Relaxed structures: amorphous SiO2/HfO2 with an oxide layer of 75% Ra and 25% Zr

Each slab has the added oxide between SiO2 below and HfO2 above. Learned potentials melted, quenched and relaxed it. DFT then relaxed only its middle, for up to 12 steps.

A slab (Hf24O106Ra6Si24Zr2), relaxed in r2SCAN:
162
Lattice="10.5 0 0 0 10.5 0 0 0 30" pbc="T T F"
O 5.884 4.93 5.438
O 6.747 2.186 5.524
O 7.482 9.965 5.59
O 4.007 6.961 5.722
O 6.456 7.503 5.736
O 4.28 2.982 5.886
O 2.08 8.963 5.93
O 2.395 1.121 6.006
Si 5.82 3.424 6.093
O 1.711 3.65 6.09
O 1.597 6.34 6.059
Si 5.43 6.338 6.165
Si 7.099 0.85 6.39
Si 2.645 7.499 6.412
O 8.898 7.745 6.448
Si 7.484 8.54 6.402
Si 2.865 2.581 6.527
O 9.919 5.189 6.509
Si 1.023 4.974 6.701
Si 1.762 10.338 6.761
O 0.201 0.15 7.09
O 5.765 0.5 7.29
Si 9.241 6.435 7.338
O 8.332 1.097 7.41
O 6.34 3.605 7.634
O 5.428 6.012 7.78
O 7.07 8.876 7.95
O 7.943 5.783 8.03
O 2.886 7.628 8.016
O 3.097 2.569 8.126
Si 9.657 0.679 8.22
O 2.472 10.2 8.204
O 1.308 4.886 8.303
Si 6.574 5.019 8.417
O 10.321 6.966 8.46
Si 6.027 9.979 8.54
Si 3.154 8.936 8.938
O 10.076 2.051 9.015
O 4.735 9.194 9.068
O 9.362 9.936 9.199
Si 0.564 5.841 9.375
Si 3.122 3.011 9.659
O 3.634 4.514 9.861
O 6.814 10.434 9.893
O 6.485 4.824 10.005
O 9.907 5.026 10.141
O 1.674 2.957 10.383
O 1.66 6.334 10.421
O 2.569 9.141 10.45
Si 8.293 9.781 10.403
O 4.125 1.982 10.454
Si 0.315 2.086 10.486
O 4.214 6.94 10.623
Si 3.167 5.802 10.761
O 0.779 0.605 10.909
O 8.09 8.371 11.086
O 8.708 0.383 11.534
Si 6.737 4.387 11.534
O 9.919 2.9 11.619
Si 1.812 10.039 11.601
O 6.764 2.813 11.741
Si 9.683 4.557 11.67
Ra 5.578 8.441 11.904
Si 4.17 1.511 12.002
O 8.147 4.976 12.047
O 2.94 0.521 12.321
O 3.036 5.187 12.31
O 5.453 0.675 12.512
O 5.621 5.024 12.569
Zr 7.432 1.197 12.717
O 1.189 9.138 12.723
O 0.06 5.26 12.766
O 4.033 2.817 13.003
Si 4.204 4.459 13.16
Ra 9.729 7.8 13.393
O 7.399 9.992 13.952
O 8.186 1.952 14.51
Ra 1.198 3.828 14.463
O 3.942 4.683 14.719
O 6.689 3.981 15.511
Hf 8.075 0.029 15.707
Si 7.97 3.074 15.731
O 0.386 6.167 15.722
O 9.72 9.645 15.797
Ra 4.755 2.16 15.918
O 9.385 3.799 15.961
Ra 5.474 6.313 16.145
O 2.391 2.028 16.821
O 6.778 9.469 16.76
O 7.63 1.937 16.919
Zr 9.743 5.519 17.067
O 7.91 6.306 17.205
Ra 1.369 9.309 17.201
O 0.22 7 18.444
O 3.077 7.36 18.362
O 0.529 4.27 18.465
O 3.138 4.313 18.52
O 5.675 0.785 18.619
O 0.578 0.95 18.574
Hf 1.821 2.571 18.566
O 5.893 4.158 18.639
O 8.386 4.151 18.687
O 5.753 7.529 18.651
Hf 6.852 9.408 18.731
Hf 7.199 2.371 19.015
Hf 1.983 5.879 19.029
O 8.25 0.345 19.107
Hf 7.216 5.942 19.13
O 8.185 8.029 19.362
O 3.349 2.226 19.896
O 3.362 9.518 19.932
Hf 4.512 4.15 20.117
Hf 4.329 7.716 20.073
Hf 4.487 0.599 20.238
Hf 9.938 0.762 20.157
Hf 9.766 4.106 20.223
Hf 9.872 7.534 20.216
O 8.622 2.409 20.445
O 8.657 5.841 20.52
O 3.343 5.924 20.514
O 0.649 2.514 20.63
O 0.205 9.375 20.567
O 5.85 9.405 20.614
O 5.858 2.45 20.652
O 0.678 5.845 20.686
O 5.841 5.827 20.661
O 4.682 0.656 22.313
O 9.931 0.659 22.311
O 4.678 4.146 22.315
O 9.927 4.146 22.321
O 4.68 7.647 22.308
O 9.929 7.645 22.311
O 1.956 0.649 22.502
O 7.206 0.653 22.509
O 1.952 4.145 22.515
O 7.203 4.15 22.518
O 1.952 7.643 22.499
O 7.203 7.651 22.506
Hf 0.836 2.397 22.801
Hf 6.087 2.4 22.803
Hf 0.835 5.894 22.8
Hf 6.088 5.899 22.797
Hf 0.84 9.397 22.788
Hf 6.09 9.401 22.796
Hf 3.421 0.646 23.892
Hf 8.675 0.65 23.896
Hf 3.423 4.144 23.898
Hf 8.671 4.149 23.904
Hf 3.42 7.644 23.887
Hf 8.672 7.649 23.893
O 2.272 2.392 24.327
O 4.711 2.398 24.272
O 7.524 2.399 24.331
O 9.963 2.396 24.275
O 2.273 5.899 24.324
O 4.711 5.898 24.264
O 7.522 5.904 24.326
O 9.962 5.901 24.272
O 2.273 9.394 24.313
O 4.711 9.397 24.26
O 7.524 9.4 24.324
O 9.963 9.401 24.255

A slab (Hf24O106Ra6Si24Zr2), relaxed in r2SCAN:
162
Lattice="10.5 0 0 0 10.5 0 0 0 30" pbc="T T F"
O 0.84 8.941 5.211
O 9.098 7.178 5.453
O 5.346 7.885 5.53
O 3.725 9.862 5.474
O 8.989 4.465 5.715
O 6.382 10.398 5.665
O 1.665 0.791 5.778
O 8.192 1.866 5.87
O 2.261 3.598 5.942
O 4.191 5.452 5.906
O 6.791 5.821 5.931
Si 2.143 9.735 5.915
Si 9.937 8.491 5.99
Si 5.168 9.394 6.098
O 8.937 9.77 6.079
Si 8.383 5.905 6.2
Si 5.375 6.476 6.328
Si 7.77 0.373 6.378
Si 1.586 2.216 6.54
Si 9.028 3.075 6.567
O 0.037 2.566 6.746
Si 2.922 4.879 6.734
O 1.899 6.135 6.973
O 2.336 8.826 7.276
O 10.449 7.977 7.444
O 5.347 9.317 7.726
O 8.534 5.994 7.825
Si 1.474 7.513 7.753
O 2.355 1.893 7.926
O 5.153 6.781 7.925
O 7.542 0.557 7.974
O 8.458 3.424 8.065
O 3.437 4.273 8.165
Si 5.214 8.133 8.841
Si 8.52 4.809 8.935
Si 2.932 2.97 8.98
O 1.561 7.296 9.317
Si 8.389 0.667 9.351
O 9.988 0.933 9.498
O 3.875 8.618 9.64
O 4.184 2.099 9.721
O 9.87 4.913 9.813
O 7.254 4.865 9.95
O 8.265 9.629 9.854
O 6.344 7.906 9.977
O 1.522 10.008 10.145
O 1.89 3.264 10.154
O 5.844 10.406 10.321
O 7.723 1.732 10.386
Si 6.938 9.244 10.649
Si 2.9 9.359 10.701
Si 0.328 0.386 10.802
Si 4.772 1.048 10.809
Si 1.888 6.847 10.822
O 2.843 5.629 10.966
Si 10.099 5.295 11.373
O 3.626 0.096 11.475
Si 7.223 4.979 11.575
O 0.453 6.635 11.572
Si 1.54 3.055 11.737
O 2.488 8.146 11.699
O 0.906 1.548 11.762
Si 7.22 2.002 11.903
O 9.916 10.036 11.855
O 5.597 1.794 11.995
O 8.658 5.7 11.999
O 0.295 4.057 12.119
O 7.399 9.119 12.209
O 7.466 3.527 12.27
O 6.082 5.787 12.29
O 2.66 3.181 12.872
Si 8.663 10.038 12.892
O 8.004 1.043 12.951
Ra 3.708 5.765 13.249
Ra 7.61 7.006 14.135
O 8.996 9.387 14.294
Ra 2.87 2.088 15.188
O 5.17 7.061 15.64
O 6.755 4.81 15.707
O 3.255 4.6 15.911
O 9.764 5.775 15.976
O 0.824 3.122 16.46
Hf 5.014 5.19 16.532
O 6.452 10.111 16.591
O 1.69 7.059 16.66
Ra 9.804 8.73 16.787
Zr 0.973 5.105 16.885
O 8.244 3.032 17
Hf 8.195 5.119 17.084
O 7.549 7.122 17.123
Hf 5.809 8.311 17.156
Hf 7.092 1.402 17.283
O 5.424 2.852 17.529
O 8.994 0.696 17.589
O 3.998 8.967 17.837
Zr 10.077 2.39 17.967
O 4.655 6.437 18.036
O 9.957 4.563 18.218
Hf 2.737 7.495 18.247
O 1.318 1.616 18.747
O 1.976 5.515 18.848
O 6.777 4.915 18.87
O 1.354 8.698 19.075
O 6.792 1.38 19.244
O 6.328 8.29 19.281
Hf 5.486 3.031 19.576
Hf 5.614 6.291 19.842
O 9.511 2.43 20.011
O 3.853 1.94 20.11
O 9.288 7.7 20.056
O 3.72 7.109 20.303
O 4.46 4.647 20.36
Hf 1.924 1.825 20.536
Ra 4.201 9.738 20.598
Ra 9.296 5.055 20.723
Hf 0.367 8.755 20.735
Hf 2.59 5.44 20.757
Hf 7.696 8.658 20.774
O 9.215 10.13 20.812
Hf 8.07 1.429 20.873
O 6.801 3.1 21.217
O 1.513 3.658 21.259
O 1.463 10.478 21.324
O 1.193 6.907 21.372
O 6.784 6.903 21.385
O 6.685 10.359 21.395
O 2.758 1.673 23.005
O 8.007 1.685 22.997
O 2.76 5.179 23.004
O 8.01 5.171 22.997
O 2.756 8.676 23.005
O 8.004 8.672 22.996
O 0.232 1.678 23.191
O 5.48 1.678 23.192
O 0.235 5.179 23.196
O 5.483 5.176 23.189
O 0.23 8.678 23.191
O 5.479 8.678 23.192
Hf 1.352 3.427 23.487
Hf 6.603 3.427 23.482
Hf 1.351 6.928 23.489
Hf 6.599 6.927 23.479
Hf 1.349 10.427 23.487
Hf 6.596 10.428 23.48
Hf 4.018 1.675 24.587
Hf 9.265 1.677 24.581
Hf 4.02 5.175 24.585
Hf 9.264 5.175 24.583
Hf 4.014 8.675 24.588
Hf 9.263 8.675 24.58
O 7.974 6.924 24.949
O 7.973 10.428 24.945
O 2.729 3.428 24.957
O 5.17 3.426 25.01
O 7.976 3.429 24.958
O 10.417 3.425 25.011
O 2.726 6.928 24.96
O 5.168 6.926 25.008
O 10.415 6.928 25.012
O 2.723 10.426 24.959
O 5.166 10.427 25.012
O 10.413 10.427 25.009

A slab (Hf24O106Ra6Si24Zr2), relaxed in r2SCAN:
162
Lattice="10.5 0 0 0 10.5 0 0 0 30" pbc="T T F"
O 9.739 0.756 5.311
O 1.187 9.284 5.441
O 9.006 8.667 5.639
O 8.738 3.546 5.738
O 8.251 6.157 5.722
Si 10.173 9.781 5.897
O 3.973 8.956 6.04
O 2.245 6.961 6.098
O 6.047 0.08 6.156
Si 9.345 2.083 6.222
O 5.645 2.652 6.247
O 3.972 4.904 6.247
O 6.487 8.022 6.309
Si 2.411 8.58 6.312
Si 8.047 7.609 6.436
Si 8.325 4.835 6.659
Si 5.438 9.182 6.715
O 3.032 2.526 6.765
O 0.265 2.458 6.888
Si 4.377 3.445 6.879
Si 6.451 1.424 6.96
Si 2.793 5.747 7.026
O 8.058 1.578 7.082
Si 1.647 2.975 7.52
O 1.712 4.614 7.498
O 6.914 4.845 7.506
O 10.213 9.863 7.518
O 9.506 5.06 7.772
O 2.159 9.079 7.848
O 8.411 7.379 8.045
O 3.34 6.514 8.338
O 4.755 3.789 8.439
O 0.404 7.352 8.441
O 5.422 9.258 8.358
O 5.941 1.275 8.492
Si 0.667 8.96 8.462
Si 9.608 6.411 8.67
O 1.731 2.239 8.949
Si 6.05 4.673 8.887
O 5.611 6.215 9.348
Si 3.989 6.398 9.799
Si 6.65 0.689 9.875
O 7.505 9.814 9.884
O 0.595 9.43 9.985
O 0.135 3.965 10.12
Zr 6.013 8.429 10.085
O 6.75 4.123 10.193
O 9.274 6.121 10.216
Si 1.041 2.662 10.363
O 2.781 0.413 10.47
O 4.021 7.813 10.537
O 3.614 5.043 10.609
O 5.371 0.056 10.737
O 7.443 1.771 10.778
O 0.315 1.335 10.921
Si 1.289 0.003 10.986
O 4.442 2.415 11.122
Si 9.861 4.932 11.178
Si 4.062 0.829 11.381
Si 7.338 3.254 11.449
O 2.05 3.133 11.533
Si 3.547 3.705 11.537
O 8.747 3.965 11.806
O 6.356 7.567 11.901
O 0.248 5.635 12.296
O 1.388 9.914 12.456
O 6.559 3.259 12.838
O 3.873 0.316 12.86
O 3.917 4.134 13.045
O 3.921 6.689 13.286
Si 5.552 7.277 13.293
Zr 2.995 8.949 13.447
Ra 9.359 9.021 13.41
O 1.344 7.689 13.516
Si 0.627 6.275 13.777
O 5.123 8.693 13.873
Si 3.397 5.305 14.071
O 6.378 6.214 14.148
O 1.822 5.309 14.341
Hf 6.165 4.19 14.573
O 9.859 6.416 14.705
O 0.002 0.478 14.905
O 2.852 9.693 15.195
O 4.249 4.974 15.385
O 2.271 2.849 15.453
Hf 1.826 0.898 15.582
O 5.496 2.703 15.785
O 7.583 4.277 15.822
O 8.241 9.409 15.814
Ra 5.641 10.406 15.879
Hf 9.429 0.169 16.726
Ra 10.452 3.925 16.743
Hf 3.661 3.308 16.866
Ra 7.815 6.884 16.892
O 8.424 1.781 17.026
O 3.639 1.309 17.199
O 0.889 0.906 17.265
Hf 6.853 3.067 17.434
O 5.18 4.279 17.986
O 9.889 5.899 18.167
O 2.413 3.97 18.258
O 5.742 9.442 18.469
O 7.693 4.353 18.638
O 9.772 9.891 18.569
O 2.739 9.793 18.692
O 6.02 1.739 18.769
Hf 4.379 0.458 19.084
Hf 1.28 0.513 19.262
O 0.487 2.365 19.551
O 5.368 6.816 19.71
O 7.989 7.518 19.707
Hf 5.756 4.948 19.855
O 2.943 1.627 19.982
Hf 9.348 5.782 20.007
Ra 2.589 7.327 20.109
Hf 2.083 3.477 20.205
Hf 6.134 8.616 20.234
Hf 9.386 8.903 20.332
Ra 8.413 2.073 20.371
O 0.016 7.329 20.444
O 3.953 4.588 20.715
O 0.559 4.758 20.777
O 4.499 9.802 20.756
O 7.631 9.922 20.836
O 7.556 4.921 20.916
O 0.488 10.119 20.855
O 2.339 3.382 22.49
O 5.827 3.379 22.493
O 9.315 3.381 22.487
O 2.349 8.633 22.483
O 5.839 8.631 22.488
O 9.329 8.632 22.485
O 2.335 0.661 22.677
O 5.833 0.661 22.685
O 9.33 0.659 22.678
O 2.337 5.908 22.686
O 5.833 5.91 22.691
O 9.332 5.907 22.685
Hf 0.582 4.801 22.97
Hf 4.085 4.795 22.979
Hf 7.579 4.795 22.976
Hf 4.085 10.046 22.967
Hf 7.581 10.046 22.969
Hf 0.584 10.05 22.963
Hf 2.331 2.131 24.071
Hf 5.829 2.132 24.078
Hf 9.326 2.133 24.07
Hf 2.34 7.386 24.071
Hf 5.838 7.386 24.078
Hf 9.335 7.384 24.072
O 0.574 3.431 24.437
O 0.59 8.684 24.434
O 4.09 8.683 24.446
O 7.586 8.682 24.448
O 0.58 0.992 24.488
O 4.077 0.986 24.494
O 7.582 0.986 24.496
O 4.079 3.429 24.456
O 7.573 3.429 24.454
O 0.586 6.245 24.494
O 4.085 6.241 24.502
O 7.588 6.239 24.5

A slab (Hf24O106Ra6Si24Zr2), relaxed in r2SCAN:
162
Lattice="10.5 0 0 0 10.5 0 0 0 30" pbc="T T F"
O 8.508 2.124 5.388
O 2.84 7.321 5.438
O 8 7.351 5.399
O 0.157 7.94 5.356
O 0.565 1.267 5.543
O 5.884 2.443 5.628
O 5.411 6.386 5.603
O 2.162 9.77 5.552
O 3.276 1.653 5.759
O 7.429 4.682 5.756
O 9.048 9.944 5.754
Si 1.643 8.293 5.935
Si 9.534 1 6.021
Si 9.2 8.319 6.005
Si 7.337 3.072 6.062
Si 6.974 6.236 6.075
Si 1.981 0.748 6.168
Si 3.934 6.487 6.298
O 3.195 5.057 6.523
Si 4.66 1.943 6.577
O 4.979 0.571 7.393
O 1.437 8.235 7.532
O 9.583 1.3 7.625
O 9.196 7.953 7.608
O 7.467 2.858 7.67
O 4.41 3.12 7.667
O 7.012 6.582 7.676
O 4.149 7.168 7.739
O 1.915 0.639 7.813
Si 3.121 4.091 7.811
O 1.792 3.168 7.942
O 7.395 0.229 8.24
Si 8.22 1.629 8.428
Si 5.835 0.018 8.646
Si 8.152 7.243 8.636
Si 1.863 1.843 8.905
O 3.241 4.934 9.148
O 8.869 5.851 9.113
Si 1.367 7.939 9.127
O 5.364 9.044 9.104
Si 4.35 7.749 9.216
O 0.949 6.376 9.309
O 2.864 8.241 9.726
O 5.674 1.15 9.807
O 3.156 1.873 9.907
O 8.592 2.135 9.919
O 0.652 1.725 9.965
O 8.096 8.186 9.951
Si 10.167 5.729 10.059
O 0.255 8.77 10.051
O 4.952 6.564 10.15
O 10.377 4.182 10.396
Si 4.64 2.168 10.511
O 5.042 3.734 10.513
Si 4.125 5.147 10.499
Si 9.979 2.641 10.591
Si 9.441 8.229 10.924
O 9.832 6.696 11.339
O 3.287 5.275 11.803
O 4.707 1.63 12.079
O 9.899 2.418 12.192
O 9.093 9.115 12.209
O 6.723 10.278 12.562
O 7.228 2.325 12.765
Si 6.03 1.194 12.945
Si 8.777 2.171 13.332
Si 8.074 9.726 13.372
Ra 1.534 10.377 13.445
O 8.965 0.605 13.775
Ra 3.32 3.977 13.954
O 5.639 1.288 14.505
O 8.79 3.12 14.617
O 0.834 8.399 14.681
O 7.749 8.975 14.698
O 1.939 1.99 15.069
Zr 6.842 2.73 15.444
O 5.67 4.185 15.515
O 2.048 5.623 15.592
O 2.454 10.11 16.041
Zr 1.841 7.513 16.098
Si 2.172 1.171 16.47
Ra 5.167 9.803 16.634
Ra 9.536 9.658 16.716
Ra 10.251 4.456 16.789
O 7.343 1.977 17.109
O 3.669 7.523 17.138
O 0.773 1.312 17.341
O 3.498 1.757 17.295
O 0.383 7.175 17.382
Ra 3.883 4.692 17.453
O 1.411 3.688 18.801
O 5.857 0.623 18.901
O 5.876 8.384 18.945
O 9.092 0.621 18.976
O 9.109 3.187 19.049
O 8.927 5.879 19.019
O 5.64 3.152 19.094
O 8.979 8.402 19.131
O 3.825 9.855 19.093
Hf 3.745 7.724 19.164
Hf 4.122 1.643 19.314
Hf 7.445 1.85 19.285
Hf 0.295 1.851 19.328
O 1.772 8.605 19.271
O 5.289 5.998 19.48
Hf 0.277 7.203 19.5
O 2.45 6.124 19.562
Hf 7.303 7.088 19.624
O 2.197 1.327 19.703
Hf 1.875 4.452 20.581
Hf 9.06 4.504 20.621
Hf 5.61 9.79 20.586
Hf 5.683 4.417 20.678
Hf 9.09 9.787 20.667
Hf 2.277 10.028 20.676
O 0.318 0.336 20.785
O 7.363 0.427 20.843
O 0.238 5.658 20.836
O 3.768 3.52 20.858
O 7.35 3.119 21.031
O 7.346 5.635 21.011
O 4.151 0.653 21.117
O 0.273 3.112 21.104
O 3.9 8.395 21.141
O 7.293 8.373 21.146
O 0.094 8.311 21.175
O 2.068 4.295 22.781
O 5.565 4.302 22.778
O 9.067 4.296 22.776
O 2.069 9.543 22.78
O 9.063 9.546 22.777
O 5.566 9.551 22.776
O 2.066 1.766 22.972
O 5.566 1.774 22.97
O 9.067 1.769 22.972
O 2.066 7.016 22.974
O 5.566 7.024 22.977
O 9.066 7.019 22.967
Hf 0.317 2.883 23.262
Hf 3.815 2.886 23.262
Hf 7.317 2.887 23.259
Hf 0.317 8.132 23.259
Hf 3.815 8.135 23.264
Hf 7.317 8.137 23.26
Hf 2.066 0.297 24.364
Hf 5.566 0.3 24.36
Hf 9.065 0.298 24.362
Hf 2.065 5.546 24.365
Hf 5.565 5.55 24.365
Hf 9.066 5.549 24.359
O 0.316 4.253 24.733
O 3.817 4.254 24.736
O 7.316 4.255 24.733
O 0.315 9.502 24.73
O 3.817 9.504 24.737
O 7.316 9.505 24.735
O 0.316 1.444 24.791
O 3.815 1.446 24.788
O 7.315 1.447 24.785
O 0.313 6.695 24.788
O 3.814 6.696 24.792
O 7.319 6.697 24.787

A slab (Hf24O106Ra6Si24Zr2), relaxed in r2SCAN:
162
Lattice="10.5 0 0 0 10.5 0 0 0 30" pbc="T T F"
O 2.934 7.616 5.142
O 2.021 5.082 5.295
O 2.283 10.496 5.51
O 10.009 3.853 5.661
O 4.697 5.555 5.7
Si 3.159 6.142 5.826
O 1.854 2.555 5.915
O 7.084 4.106 5.916
Si 2.674 8.983 6.024
Si 1.091 3.98 6.094
O 6.705 0.15 6.274
Si 2.622 1.268 6.494
O 4.266 1.364 6.481
Si 8.585 3.684 6.507
O 9.384 10.019 6.471
Si 6.032 5.204 6.59
O 4.204 9.258 6.601
O 6.965 6.523 6.843
Si 5.177 0.056 6.881
O 8.49 2.088 6.851
O 1.292 8.655 6.855
Si 8.154 0.487 7.002
O 9.471 7.399 7.074
Si 10.236 8.835 7.266
O 2.877 6.383 7.413
O 1.141 4.42 7.66
O 8.774 4.814 7.687
Si 8.352 6.4 7.706
O 2.164 1.002 8.053
O 5.543 4.683 8.064
O 5.476 10.496 8.444
Si 2.068 5.465 8.476
O 8.065 0.122 8.58
O 10.206 9.215 8.847
O 3.222 4.479 9.173
O 8.035 6.916 9.163
O 5.393 2.594 9.343
Si 4.795 4.121 9.406
O 1.335 6.297 9.601
Si 5.163 1.027 9.692
Si 2.1 1.155 9.671
Si 9.063 10.008 9.672
O 1.27 2.522 10.047
O 3.625 1.056 10.163
O 9.37 0.82 10.528
Si 8.512 7.295 10.638
O 1.454 0.036 10.677
O 8.549 8.908 10.736
O 6.006 0.521 10.964
O 5.051 4.577 10.988
O 9.747 6.36 11.036
Si 0.85 6.139 11.146
O 4.579 7.065 11.457
Si 0.887 2.995 11.567
O 7.32 6.801 11.562
O 1.032 4.587 11.668
Si 9.277 1.123 12.106
O 9.842 2.681 12.117
O 1.527 7.173 12.11
Si 4.569 5.573 12.236
Si 5.994 7.419 12.217
Si 1.468 0.347 12.294
Si 6.379 0.083 12.481
O 1.825 1.974 12.481
O 6.22 8.954 12.533
O 7.811 0.86 12.697
O 10.419 0.228 12.839
O 2.31 9.804 13.138
O 3.507 4.982 13.253
O 5.761 6.196 13.303
O 9.605 7.775 13.432
O 5.371 0.489 13.665
Ra 8.718 5.152 13.695
Hf 1.133 8.046 13.909
O 3.055 7.82 14.735
O 7.968 9.467 14.689
Zr 3.983 9.624 14.709
Ra 4.37 2.686 14.798
O 0.954 6.247 14.819
Si 9.081 8.337 14.882
O 6.686 3.999 15.025
Zr 2.761 5.632 15.231
O 0.034 8.88 15.468
O 2.957 0.326 15.706
O 2.226 3.867 15.689
O 8.456 7.136 15.773
O 8.56 1.364 16.04
O 9.424 3.971 15.981
Hf 7.097 0.032 16.107
O 5.377 9.287 16.078
Hf 7.691 3.186 16.421
Ra 0.609 1.868 16.578
O 6.055 1.687 16.679
O 3.428 6.027 17.147
Ra 10.303 6.008 17.337
Ra 6.214 6.796 17.32
O 7.189 4.141 18.123
O 7.177 10.198 18.055
O 3.918 1.864 18.281
Ra 2.85 9.62 18.355
Hf 5.7 1.142 18.681
O 1.49 7.399 19.007
O 1.774 4.384 19.092
Hf 3.121 6.045 19.184
O 1.471 1.246 19.302
O 9.644 4.336 19.309
O 9.142 1.068 19.433
O 4.471 7.52 19.374
O 7.198 8.026 19.625
Hf 2.893 2.778 19.685
Hf 8.261 9.755 19.776
Hf 7.888 3.73 19.962
O 6.561 2.125 20.069
O 4.298 4.584 20.094
O 5.048 10.275 20.051
O 10.152 9.469 20.476
Hf 0.086 1.137 20.808
Hf 0.449 4.631 20.803
Hf 0.826 7.869 20.867
Hf 5.605 8.344 20.852
O 2.074 6.053 21.085
O 1.444 2.79 21.23
O 7.202 5.163 21.17
O 2.472 9.127 21.198
O 3.987 2.231 21.266
O 9.932 6.32 21.254
O 9.28 2.805 21.355
O 7.207 10.103 21.365
Hf 5.315 4.712 21.934
Hf 5.477 0.964 22.045
O 4.618 6.696 22.053
O 6.951 7.82 22.446
O 6.3 2.976 22.511
O 1.401 0.678 22.7
O 4.928 9.37 22.701
O 9.412 0.653 22.823
O 1.036 4.534 22.825
O 1.255 7.793 22.84
Hf 2.612 2.542 22.962
Hf 8.218 2.399 23.114
O 3.661 4.36 23.114
Hf 2.555 6.154 23.139
Hf 8.251 6.221 23.079
O 9.298 8.012 23.078
Hf 2.843 9.578 23.148
O 8.907 4.317 23.319
O 3.839 1.002 23.386
O 6.911 0.815 23.483
Hf 7.914 9.521 23.485
O 6.342 5.734 23.859
Hf 5.469 7.598 23.938
O 3.473 7.745 24.2
Hf 0.219 0.751 24.413
Hf 0.043 4.366 24.519
Hf 0.158 7.904 24.538
O 1.431 2.583 24.625
O 9.427 2.401 24.807
O 1.424 6.009 24.848
O 1.512 9.63 24.779
O 9.448 6.192 24.86
O 6.744 8.725 24.89
O 9.485 9.662 24.963

A slab (Hf24O106Ra6Si24Zr2), relaxed in r2SCAN:
162
Lattice="10.5 0 0 0 10.5 0 0 0 30" pbc="T T F"
O 0.076 7.246 5.232
O 2.615 6.814 5.408
O 3.907 4.44 5.813
O 7.717 6.801 5.762
O 5.443 2.107 5.899
O 6.523 4.466 5.95
O 1.752 9.341 5.874
Si 1.427 7.761 5.984
O 3.986 0.092 6.059
O 5.176 6.732 6.051
Si 3.738 6.014 6.241
Si 9.23 7.217 6.162
O 6.92 10.473 6.244
O 9.103 8.836 6.347
Si 5.208 3.607 6.376
Si 6.545 5.991 6.518
Si 5.449 0.635 6.578
Si 2.524 10.424 6.806
O 1.488 1.186 7.032
Si 8.323 10.082 7.015
O 9.348 0.839 7.217
O 10.342 3.313 7.246
O 9.539 5.99 7.206
O 1.266 7.563 7.601
Si 0.108 1.765 7.726
O 3.376 6.123 7.826
O 5.057 3.62 7.992
Si 10.142 4.735 8.026
O 5.37 0.556 8.198
O 6.45 5.825 8.168
O 2.964 9.984 8.325
O 7.96 9.428 8.441
O 1.083 5.178 8.637
Si 2.001 6.512 8.597
Si 5.653 4.68 9.056
Si 4.172 0.146 9.203
O 0.284 1.758 9.332
O 9.187 4.551 9.333
O 6.652 3.84 10.016
O 2.369 7.128 9.989
O 3.734 1.408 10.102
O 4.469 5.138 10.085
Si 8.049 9.195 10.073
O 4.712 9.531 10.164
O 9.523 8.616 10.522
O 6.863 8.157 10.615
O 7.683 0.073 10.841
Si 0.316 2.103 10.916
Si 9.616 4.767 10.877
O 0.322 3.713 11.194
O 10.22 6.201 11.229
Si 5.459 8.68 11.274
Si 2.739 7.214 11.55
O 1.618 1.439 11.617
O 9.532 1.569 11.649
Si 3.22 1.719 11.603
Si 6.908 3.781 11.607
Si 4.161 4.712 11.624
O 4.315 7.599 11.65
O 3.444 3.295 11.845
Si 10.206 7.747 11.774
O 8.338 4.528 11.871
Si 8.095 0.991 12.141
O 1.379 7.975 12.064
O 7.031 2.279 12.166
O 2.98 5.705 12.219
O 5.649 4.575 12.335
O 5.716 9.481 12.643
O 3.926 0.937 12.799
O 9.48 7.992 13.142
O 8.272 0.381 13.57
Si 4.551 10.143 13.676
O 3.376 9.11 13.931
Ra 0.852 4.838 14.151
Ra 0.769 10.018 14.266
O 0.41 2.415 14.728
O 5.386 0.118 14.946
Ra 7.497 8.809 14.884
O 1.335 7.167 15.265
Ra 7.984 3.099 15.56
Ra 4.279 2.422 15.944
Ra 3.867 7.305 15.921
O 5.811 4.65 16.394
O 9.559 5.463 16.407
O 9.567 8.982 16.434
O 2.185 0.631 16.484
O 2.15 4.005 16.47
Zr 0.788 2.076 16.615
O 9.444 1.196 16.653
Zr 0.081 7.267 16.701
O 1.366 8.438 17.881
O 4.209 8.849 18.137
O 7.381 8.937 18.089
Hf 9.106 10.276 18.114
O 7.346 0.934 18.241
O 0.365 3.402 18.2
O 7.708 3.619 18.159
O 3.987 6.098 18.226
O 4.203 0.898 18.311
O 4.121 3.581 18.286
O 7.612 6.162 18.324
Hf 2.373 4.676 18.433
Hf 5.887 4.82 18.381
O 0.642 6.043 18.37
O 0.601 0.649 18.483
Hf 2.455 10.133 18.487
Hf 9.297 4.878 18.603
Hf 5.809 10.074 18.761
O 9.538 8.577 19.413
Hf 7.657 7.543 19.741
Hf 7.598 2.278 19.811
Hf 4.123 7.438 19.804
Hf 0.8 7.538 19.824
Hf 0.492 2.153 19.887
Hf 4.11 2.262 19.852
O 2.252 3.334 19.932
O 5.894 3.385 19.959
O 9.322 3.415 20.128
O 5.867 8.64 20.145
O 2.442 8.715 20.097
O 9.223 0.836 20.164
O 2.416 0.855 20.237
O 2.386 6.102 20.24
O 5.805 6.128 20.177
O 5.83 0.873 20.33
O 9.345 6.159 20.254
O 0.602 2.014 21.936
O 4.093 2.013 21.936
O 7.599 2.009 21.934
O 0.605 7.261 21.917
O 4.088 7.261 21.919
O 7.598 7.255 21.915
O 0.6 4.731 22.129
O 4.1 4.732 22.129
O 7.6 4.727 22.12
O 0.603 9.986 22.119
O 4.098 9.986 22.119
O 7.6 9.982 22.113
Hf 2.35 0.605 22.417
Hf 5.851 0.599 22.411
Hf 9.352 0.599 22.412
Hf 2.35 5.849 22.408
Hf 5.851 5.843 22.403
Hf 9.35 5.842 22.403
Hf 0.6 3.262 23.523
Hf 4.1 3.263 23.523
Hf 7.6 3.26 23.52
Hf 0.602 8.509 23.504
Hf 4.098 8.511 23.505
Hf 7.601 8.508 23.499
O 2.349 1.966 23.899
O 5.85 1.964 23.889
O 9.35 1.962 23.892
O 2.35 4.411 23.942
O 5.853 4.408 23.942
O 9.347 4.407 23.941
O 2.349 7.216 23.882
O 5.848 7.215 23.869
O 9.351 7.212 23.871
O 2.35 9.659 23.936
O 5.852 9.655 23.931
O 9.349 9.652 23.929
